Relaxed structures from a DFT study of Mn on Ga's site in GaAs (F-43m)

They can include metastable forms and reference structures, such as a clean host or a free molecule. Learned potentials proposed many of the starting structures, and made any amorphous part.

A periodic cell (As108Ga107Mn, charge -1, net moment 5 μB), relaxed in HSE06:
216
Lattice="0 0 -17.0037 17.0042 0 0 0 -17.0043 0" pbc="T T T"
Ga 2.838 -14.166 -16.974
Ga 14.166 -2.838 -16.974
Mn 0.003 -0.002 -17.002
As 1.447 -15.555 -15.557
As 7.083 -15.587 -15.588
As 12.764 -15.589 -15.588
As 9.92 -12.753 -15.586
As 15.589 -12.765 -15.588
As 4.267 -12.736 -15.587
As 1.416 -9.921 -15.588
As 7.09 -9.914 -15.585
As 12.753 -9.92 -15.586
As 4.25 -7.083 -15.587
As 9.914 -7.09 -15.585
As 15.587 -7.083 -15.588
As 12.736 -4.267 -15.587
As 1.414 -4.238 -15.59
As 7.083 -4.25 -15.587
As 4.238 -1.414 -15.59
As 9.92 -1.416 -15.588
As 15.555 -1.447 -15.557
Ga 2.837 -16.973 -14.167
Ga 0.03 -14.166 -14.166
Ga 5.668 -14.168 -14.168
Ga 11.344 -14.178 -14.177
Ga 2.836 -11.336 -14.168
Ga 8.504 -11.337 -14.17
Ga 14.178 -11.344 -14.177
Ga 0 -8.502 -14.171
Ga 5.667 -8.5 -14.17
Ga 11.337 -8.504 -14.17
Ga 2.826 -5.659 -14.178
Ga 8.5 -5.667 -14.17
Ga 14.168 -5.668 -14.168
Ga 5.659 -2.826 -14.178
Ga 11.336 -2.836 -14.168
Ga 16.973 -2.837 -14.167
Ga 8.502 0 -14.171
Ga 14.166 -0.03 -14.166
As 9.92 -15.586 -12.754
As 15.588 -15.588 -12.765
As 7.087 -12.751 -12.751
As 12.755 -12.755 -12.755
As 4.252 -9.916 -12.752
As 9.92 -9.92 -12.752
As 15.586 -9.92 -12.754
As 1.417 -7.083 -12.754
As 7.084 -7.084 -12.753
As 12.751 -7.087 -12.752
As 9.916 -4.252 -12.752
As 4.248 -4.248 -12.756
As 1.414 -1.414 -12.766
As 7.083 -1.417 -12.754
As 4.267 -15.586 -12.737
As 1.417 -12.736 -12.737
As 15.586 -4.267 -12.737
As 12.736 -1.417 -12.737
Ga 5.676 -17.002 -11.328
Ga 2.836 -14.168 -11.336
Ga 8.504 -14.17 -11.337
Ga 14.178 -14.178 -11.344
Ga 0.002 -11.328 -11.327
Ga 5.668 -11.336 -11.336
Ga 11.339 -11.339 -11.339
Ga 2.834 -8.5 -11.338
Ga 8.502 -8.502 -11.337
Ga 14.17 -8.504 -11.337
Ga 5.665 -5.665 -11.339
Ga 11.336 -5.668 -11.336
Ga 17.002 -5.676 -11.328
Ga 2.826 -2.826 -11.345
Ga 8.5 -2.834 -11.337
Ga 14.168 -2.836 -11.336
Ga 0 0 -11.346
Ga 11.328 -0.002 -11.327
As 1.416 -15.587 -9.921
As 7.09 -15.585 -9.914
As 12.753 -15.587 -9.92
As 4.253 -12.751 -9.917
As 9.92 -12.752 -9.92
As 15.586 -12.754 -9.92
As 1.419 -9.914 -9.914
As 7.085 -9.918 -9.919
As 12.752 -9.92 -9.92
As 4.251 -7.084 -9.92
As 9.918 -7.085 -9.919
As 15.585 -7.09 -9.914
As 7.084 -4.251 -9.92
As 12.751 -4.253 -9.917
As 1.417 -4.25 -9.921
As 4.25 -1.417 -9.921
As 9.914 -1.419 -9.914
As 15.587 -1.416 -9.921
Ga 0 -14.172 -8.502
Ga 5.667 -14.17 -8.5
Ga 11.338 -14.17 -8.503
Ga 2.834 -11.337 -8.5
Ga 8.502 -11.337 -8.502
Ga 14.17 -11.338 -8.503
Ga 0 -8.502 -8.502
Ga 5.667 -8.502 -8.502
Ga 11.337 -8.502 -8.502
Ga 2.834 -5.667 -8.504
Ga 8.502 -5.667 -8.502
Ga 14.17 -5.667 -8.5
Ga 0 -2.833 -8.502
Ga 5.667 -2.834 -8.504
Ga 11.337 -2.834 -8.5
Ga 2.833 0 -8.502
Ga 8.502 0 -8.502
Ga 14.172 0 -8.502
As 4.25 -15.586 -7.084
As 9.914 -15.585 -7.09
As 15.588 -15.588 -7.083
As 1.418 -12.754 -7.084
As 7.084 -12.752 -7.084
As 12.752 -12.752 -7.087
As 4.252 -9.92 -7.084
As 9.919 -9.919 -7.085
As 15.585 -9.915 -7.09
As 1.419 -7.09 -7.091
As 7.085 -7.085 -7.086
As 12.752 -7.084 -7.084
As 4.252 -4.252 -7.088
As 9.92 -4.252 -7.084
As 15.586 -4.25 -7.085
As 1.416 -1.416 -7.084
As 7.09 -1.419 -7.091
As 12.753 -1.418 -7.084
Ga 11.329 -17.003 -5.676
Ga 2.827 -14.178 -5.66
Ga 8.501 -14.17 -5.667
Ga 14.169 -14.169 -5.667
Ga 5.665 -11.339 -5.665
Ga 11.337 -11.337 -5.668
Ga 17.003 -11.329 -5.676
Ga 2.834 -8.504 -5.667
Ga 8.502 -8.502 -5.667
Ga 14.17 -8.501 -5.667
Ga 0.002 -5.677 -5.677
Ga 5.668 -5.668 -5.668
Ga 11.339 -5.665 -5.665
Ga 2.836 -2.836 -5.669
Ga 8.504 -2.834 -5.667
Ga 14.178 -2.827 -5.66
Ga 0 0 -5.657
Ga 5.677 -0.002 -5.676
As 7.084 -15.586 -4.251
As 12.738 -15.587 -4.266
As 9.917 -12.752 -4.252
As 15.587 -12.738 -4.266
As 1.418 -9.92 -4.251
As 7.084 -9.92 -4.252
As 12.752 -9.917 -4.252
As 4.252 -7.087 -4.253
As 9.92 -7.084 -4.252
As 15.586 -7.084 -4.251
As 1.417 -4.267 -4.268
As 7.087 -4.253 -4.253
As 4.267 -1.417 -4.268
As 9.92 -1.418 -4.251
As 1.416 -15.589 -4.24
As 4.249 -12.755 -4.249
As 12.755 -4.249 -4.249
As 15.589 -1.416 -4.24
Ga 14.168 -16.975 -2.836
Ga 5.66 -14.178 -2.827
Ga 11.337 -14.169 -2.835
Ga 16.975 -14.168 -2.836
Ga 2.827 -11.344 -2.827
Ga 8.501 -11.338 -2.834
Ga 14.169 -11.337 -2.835
Ga 0 -8.503 -2.833
Ga 5.667 -8.504 -2.834
Ga 11.338 -8.501 -2.834
Ga 2.836 -5.668 -2.836
Ga 8.504 -5.667 -2.834
Ga 14.178 -5.66 -2.827
Ga 0.03 -2.838 -2.838
Ga 5.668 -2.836 -2.836
Ga 11.344 -2.827 -2.827
Ga 2.838 -0.03 -2.838
Ga 8.502 0 -2.833
As 4.239 -15.589 -1.416
As 9.921 -15.588 -1.416
As 15.559 -15.559 -1.445
As 1.415 -12.765 -1.416
As 7.084 -12.754 -1.418
As 12.738 -12.738 -1.417
As 4.25 -9.92 -1.418
As 9.914 -9.915 -1.419
As 15.588 -9.921 -1.416
As 1.416 -7.083 -1.417
As 7.09 -7.09 -1.42
As 12.753 -7.084 -1.418
As 4.267 -4.267 -1.418
As 9.92 -4.25 -1.418
As 15.588 -4.239 -1.416
As 1.447 -1.447 -1.45
As 7.083 -1.416 -1.417
As 12.764 -1.415 -1.416
Ga 8.502 -14.172 0
Ga 14.168 -14.168 -0.029
Ga 0 -11.347 0
Ga 5.677 -11.328 0.001
Ga 11.329 -11.329 -0.002
Ga 2.833 -8.502 0
Ga 8.502 -8.502 -0.001
Ga 14.172 -8.502 0
Ga 0 -5.658 0
Ga 5.676 -5.676 -0.002
Ga 11.328 -5.677 0.001
Ga 2.837 -2.837 -0.031
Ga 8.502 -2.833 0
Ga 5.658 0 0
Ga 11.347 0 0

A periodic cell (As108Ga107Mn, net moment 4 μB), relaxed in HSE06:
216
Lattice="0 0 -17.0037 17.0042 0 0 0 -17.0043 0" pbc="T T T"
Ga 11.34 -17.002 -17.001
Ga 0.004 -5.659 -17
Ga 14.17 -2.825 -16.983
As 7.087 -15.588 -15.588
As 12.76 -15.587 -15.586
As 9.92 -12.752 -15.587
As 15.582 -12.762 -15.595
As 4.258 -12.748 -15.589
As 1.414 -9.919 -15.59
As 7.086 -9.917 -15.586
As 12.754 -9.919 -15.588
As 4.249 -7.084 -15.587
As 9.917 -7.088 -15.584
As 15.588 -7.082 -15.587
As 7.087 -4.253 -15.586
As 12.746 -4.256 -15.582
As 1.417 -4.238 -15.586
As 4.252 -1.421 -15.587
As 9.919 -1.417 -15.586
As 1.461 -15.566 -15.549
As 15.567 -1.427 -15.537
Ga 5.668 -14.174 -14.173
Ga 11.339 -14.175 -14.174
Ga 16.999 -14.179 -14.174
Ga 2.828 -11.34 -14.177
Ga 8.502 -11.338 -14.172
Ga 14.172 -11.343 -14.175
Ga 0 -8.501 -14.171
Ga 5.663 -8.503 -14.173
Ga 11.338 -8.505 -14.171
Ga 2.829 -5.661 -14.175
Ga 8.5 -5.671 -14.169
Ga 14.17 -5.668 -14.168
Ga 5.668 -2.834 -14.171
Ga 11.331 -2.837 -14.166
Ga 16.979 -2.842 -14.16
Ga 2.846 0.001 -14.158
Ga 8.503 -0.001 -14.168
Ga 14.148 -0.027 -14.155
As 9.919 -15.586 -12.752
As 15.58 -15.594 -12.754
As 7.085 -12.752 -12.753
As 12.754 -12.754 -12.754
As 4.249 -9.922 -12.755
As 9.919 -9.92 -12.753
As 15.586 -9.92 -12.756
As 1.417 -7.084 -12.755
As 7.082 -7.088 -12.753
As 12.752 -7.087 -12.752
As 4.25 -4.251 -12.754
As 9.915 -4.255 -12.75
As 1.416 -1.421 -12.754
As 7.087 -1.419 -12.751
As 4.267 -15.587 -12.738
As 1.416 -12.751 -12.75
As 15.586 -4.267 -12.735
As 12.73 -1.421 -12.73
Ga 2.831 -14.174 -11.337
Ga 8.502 -14.171 -11.337
Ga 14.169 -14.174 -11.337
Ga 5.665 -11.338 -11.339
Ga 11.336 -11.338 -11.338
Ga 16.997 -11.336 -11.334
Ga 2.831 -8.503 -11.341
Ga 8.5 -8.504 -11.338
Ga 14.169 -8.504 -11.337
Ga 0 -5.677 -11.327
Ga 5.665 -5.669 -11.338
Ga 11.336 -5.67 -11.336
Ga 2.833 -2.833 -11.337
Ga 8.501 -2.837 -11.334
Ga 14.168 -2.838 -11.334
Ga 0 -0.002 -11.34
Ga 5.677 -0.004 -11.327
Ga 11.324 -0.001 -11.323
As 1.416 -15.589 -9.918
As 7.089 -15.585 -9.915
As 12.751 -15.587 -9.917
As 4.25 -12.752 -9.92
As 9.918 -12.752 -9.92
As 15.585 -12.753 -9.918
As 1.418 -9.918 -9.919
As 7.084 -9.92 -9.92
As 12.752 -9.918 -9.92
As 4.25 -7.087 -9.921
As 9.918 -7.086 -9.919
As 15.586 -7.089 -9.914
As 1.418 -4.252 -9.918
As 7.084 -4.254 -9.919
As 12.751 -4.253 -9.915
As 4.252 -1.419 -9.918
As 9.913 -1.42 -9.912
As 15.586 -1.417 -9.919
Ga -0.001 -14.171 -8.501
Ga 5.667 -14.171 -8.503
Ga 11.335 -14.169 -8.503
Ga 2.831 -11.338 -8.502
Ga 8.501 -11.337 -8.503
Ga 14.168 -11.334 -8.502
Ga 5.665 -8.503 -8.504
Ga 11.335 -8.502 -8.502
Ga 17 -8.503 -8.502
Ga 2.834 -5.67 -8.504
Ga 8.501 -5.669 -8.502
Ga 14.169 -5.668 -8.5
Ga 0.001 -2.833 -8.503
Ga 5.669 -2.836 -8.502
Ga 11.337 -2.835 -8.499
Ga 2.836 -0.001 -8.502
Ga 8.502 0 -8.502
Ga 14.171 0 -8.502
As 4.252 -15.586 -7.085
As 9.915 -15.584 -7.09
As 15.587 -15.587 -7.084
As 1.417 -12.752 -7.085
As 7.084 -12.752 -7.086
As 12.751 -12.749 -7.088
As 4.25 -9.919 -7.086
As 9.919 -9.918 -7.086
As 15.586 -9.913 -7.088
As 1.419 -7.086 -7.086
As 7.085 -7.086 -7.086
As 12.754 -7.083 -7.083
As 4.253 -4.255 -7.088
As 9.92 -4.252 -7.084
As 15.588 -4.248 -7.083
As 1.417 -1.416 -7.085
As 7.092 -1.42 -7.091
As 12.754 -1.416 -7.083
Ga 0.003 -17.002 -5.664
Ga 11.329 -17.002 -5.675
Ga 2.83 -14.175 -5.665
Ga 8.503 -14.168 -5.67
Ga 14.167 -14.167 -5.67
Ga -0.002 -11.328 -5.676
Ga 5.666 -11.338 -5.668
Ga 11.337 -11.334 -5.668
Ga 2.833 -8.504 -5.666
Ga 8.502 -8.502 -5.669
Ga 14.17 -8.498 -5.665
Ga -0.001 -5.669 -5.669
Ga 5.668 -5.669 -5.668
Ga 11.338 -5.665 -5.666
Ga 2.837 -2.835 -5.672
Ga 8.504 -2.835 -5.667
Ga 14.175 -2.827 -5.662
Ga 5.681 0.001 -5.68
As 7.089 -15.586 -4.254
As 12.739 -15.582 -4.266
As 4.25 -12.754 -4.251
As 9.917 -12.749 -4.254
As 15.585 -12.737 -4.268
As 1.416 -9.919 -4.251
As 7.084 -9.918 -4.252
As 12.753 -9.915 -4.251
As 4.251 -7.086 -4.252
As 9.921 -7.083 -4.251
As 1.421 -4.252 -4.255
As 7.089 -4.253 -4.253
As 4.274 -1.42 -4.274
As 9.921 -1.416 -4.251
As 1.418 -15.586 -4.245
As 15.589 -7.08 -4.246
As 12.758 -4.246 -4.247
As 15.59 -1.407 -4.24
Ga 2.85 -0.023 -2.856
Ga 14.163 -16.975 -2.84
Ga 5.669 -14.172 -2.836
Ga 11.334 -14.166 -2.837
Ga 16.974 -14.169 -2.846
Ga 2.829 -11.342 -2.833
Ga 8.503 -11.334 -2.837
Ga 14.169 -11.336 -2.836
Ga 0.001 -8.502 -2.831
Ga 5.667 -8.503 -2.835
Ga 11.339 -8.498 -2.834
Ga 2.835 -5.668 -2.833
Ga 8.504 -5.668 -2.835
Ga 14.177 -5.657 -2.827
Ga 0.017 -2.822 -2.829
Ga 5.67 -2.837 -2.836
Ga 11.341 -2.827 -2.829
Ga 8.503 0.001 -2.834
As 4.253 -15.591 -1.425
As 9.921 -15.587 -1.418
As 15.569 -15.559 -1.437
As 1.411 -12.761 -1.423
As 7.088 -12.752 -1.42
As 12.736 -12.738 -1.42
As 4.249 -9.919 -1.419
As 9.917 -9.913 -1.419
As 15.587 -9.921 -1.417
As 1.416 -7.082 -1.416
As 7.09 -7.089 -1.419
As 12.757 -7.081 -1.415
As 4.269 -4.267 -1.418
As 9.921 -4.249 -1.416
As 15.595 -4.233 -1.408
As 1.471 -1.425 -1.436
As 7.086 -1.417 -1.418
As 12.764 -1.408 -1.414
Ga 2.835 -14.175 -0.006
Ga 8.504 -14.17 -0.001
Ga 14.158 -14.17 -0.031
Ga -0.001 -11.345 -0.002
Ga 5.672 -11.334 -0.007
Ga 11.329 -11.328 -0.002
Ga 2.833 -8.501 -0.001
Ga 8.502 -8.503 -0.004
Ga 14.173 -8.502 0.001
Ga 5.677 -5.677 0
Ga 11.333 -5.671 0
Ga 2.845 -2.842 -0.022
Ga 8.502 -2.834 0.001
Ga 5.665 -0.001 0
Mn 17.002 -0.007 -0.001
